Relaxed surfaces of La3Al5O12 (Ia-3d)

Miller indices refer to the conventional cell with roughly a = 12.4 Å. A slab's termination, or an adsorbate's site, needn't be the most stable one. Unless it was free, the lattice is the bulk crystal's, which may come from another functional.

A (110) slab (20 Al, 12 La and 48 O atoms), relaxed in HSE06+D4 with the first 42 atoms held:
80
Lattice="10.7393 0 0 -3.5798 10.1251 0 0 0 24.4086" pbc="T T F"
O -0.131 7.369 6.751
O 5.173 8.982 6.893
O 6.029 1.296 7.04
Al 1.406 10.088 6.977
O 2.18 3.14 7.063
O 3.243 0.188 7.151
O -1.181 3.607 7.421
La 6.989 3.402 7.634
O 2.395 6.047 7.647
La 6.222 7.224 7.578
O -2.646 8.591 7.641
Al -0.925 8.597 7.606
Al 1.737 1.603 7.733
Al 3.021 4.466 7.693
La -0.062 5.552 8.006
O 0.032 1.162 8.083
O 4.702 4.66 8.075
O 2.158 8.998 8.09
O 7.835 5.443 8.151
La 4.424 10.076 8.549
Al -0.82 2.569 8.768
Al 2.672 7.406 8.774
O 8.138 2.36 9.273
O 4.391 7.765 9.273
O 2.277 1.508 9.364
O -0.487 8.617 9.364
La 4.475 0.633 9.858
Al 4.475 4.43 9.858
Al 8.054 5.695 9.858
La -2.685 9.492 9.858
O 5.541 2.997 9.966
O 6.988 7.128 9.966
O 0.171 3.155 10.057
O 1.619 6.97 10.057
O 2.768 4.073 10.261
O -0.979 6.052 10.261
O 6.672 0.642 10.863
O 5.857 9.483 10.863
Al 1.79 2.531 10.954
Al 7.16 2.531 10.954
Al 0 7.594 10.954
Al 5.37 7.594 10.954
O 7.633 4.412 10.986
O 4.873 5.73 10.959
O 3.34 1.787 11.608
O 0.683 1.062 11.694
O -1.508 8.401 11.806
Al 9.705 0.736 11.902
O 8.685 2.141 11.894
La 2.599 5.744 11.909
O 1.224 9.175 11.883
Al 2.996 9.449 12.004
La -0.931 4.357 12.115
O 3.986 7.993 12.082
O 0.519 6.531 12.302
O 1.366 3.585 12.544
O 6.086 2.549 12.615
O 6.58 7.272 12.612
Al 4.336 2.331 12.926
La 6.208 4.949 13.007
Al -2.428 7.694 13.129
O 4.013 4.039 13.35
O 9.411 0.258 13.55
Al 1.177 9.613 13.73
O 2.978 9.858 13.745
O 8.055 4.031 13.848
O -1.493 6.383 13.82
La 1.412 0.719 13.94
O 3.945 1 14.031
Al 0.213 6.77 14.017
La 8.007 1.965 14.226
La 5.253 8.285 14.222
Al 1.147 3.697 14.371
O -2.93 8.818 14.386
O -0.139 2.566 14.526
O 1.482 5.493 14.453
O 0.592 8.305 14.633
Al 3.314 4.829 14.822
O 4.457 6.139 14.832
O 2.516 3.399 15.409

A (110) slab with OH added as an adsorbate (20 Al, 1 H, 12 La and 49 O atoms, net moment 1 μB), relaxed in HSE06+D4 with the first 42 atoms held:
82
Lattice="10.7393 0 0 -3.5798 10.1251 0 0 0 24.4086" pbc="T T F"
O -0.131 7.369 6.751
O 5.173 8.982 6.893
O 6.029 1.296 7.04
Al 1.406 10.088 6.977
O 2.18 3.14 7.063
O 3.243 0.188 7.151
O -1.181 3.607 7.421
La 6.989 3.402 7.634
O 2.395 6.047 7.647
La 6.222 7.224 7.578
O -2.646 8.591 7.641
Al -0.925 8.597 7.606
Al 1.737 1.603 7.733
Al 3.021 4.466 7.693
La -0.062 5.552 8.006
O 0.032 1.162 8.083
O 4.702 4.66 8.075
O 2.158 8.998 8.09
O 7.835 5.443 8.151
La 4.424 10.076 8.549
Al -0.82 2.569 8.768
Al 2.672 7.406 8.774
O 8.138 2.36 9.273
O 4.391 7.765 9.273
O 2.277 1.508 9.364
O -0.487 8.617 9.364
La 4.475 0.633 9.858
Al 4.475 4.43 9.858
Al 8.054 5.695 9.858
La -2.685 9.492 9.858
O 5.541 2.997 9.966
O 6.988 7.128 9.966
O 0.171 3.155 10.057
O 1.619 6.97 10.057
O 2.768 4.073 10.261
O -0.979 6.052 10.261
O 6.672 0.642 10.863
O 5.857 9.483 10.863
Al 1.79 2.531 10.954
Al 7.16 2.531 10.954
Al 0 7.594 10.954
Al 5.37 7.594 10.954
O 7.663 4.403 10.992
O 4.899 5.721 10.956
O 0.663 1.092 11.703
O 3.309 1.779 11.691
O -1.519 8.527 11.75
O 1.185 9.146 11.839
O 8.68 2.138 11.891
La 2.639 5.807 11.939
Al 9.687 0.723 11.953
O 3.946 7.983 12.038
Al 2.96 9.409 11.968
La -0.882 4.29 12.094
O 0.419 6.506 12.355
O 6.427 7.38 12.519
O 6.168 2.556 12.574
O 1.403 3.621 12.628
Al 4.428 2.376 12.904
Al -2.633 7.861 12.922
La 6.458 5.037 13.094
O 4.255 4.05 13.369
O -1.943 6.388 13.467
O 9.234 0.301 13.589
Al 1.112 9.509 13.689
La 1.712 0.706 13.805
O 2.896 9.673 13.753
O 4.142 1.02 14.023
Al -0.254 6.766 13.952
O 8.223 3.882 14.09
La 7.709 1.829 14.182
O 2.258 5.758 14.223
La 5.186 8.276 14.235
O -3.002 8.952 14.225
O 0.361 2.609 14.324
Al 1.365 4.132 14.517
O 0.128 8.361 14.484
Al 3.695 4.914 14.834
O -0.143 5.159 14.818
H -1.027 4.728 14.858
O 5.04 6.049 14.918
O 2.701 3.676 15.568
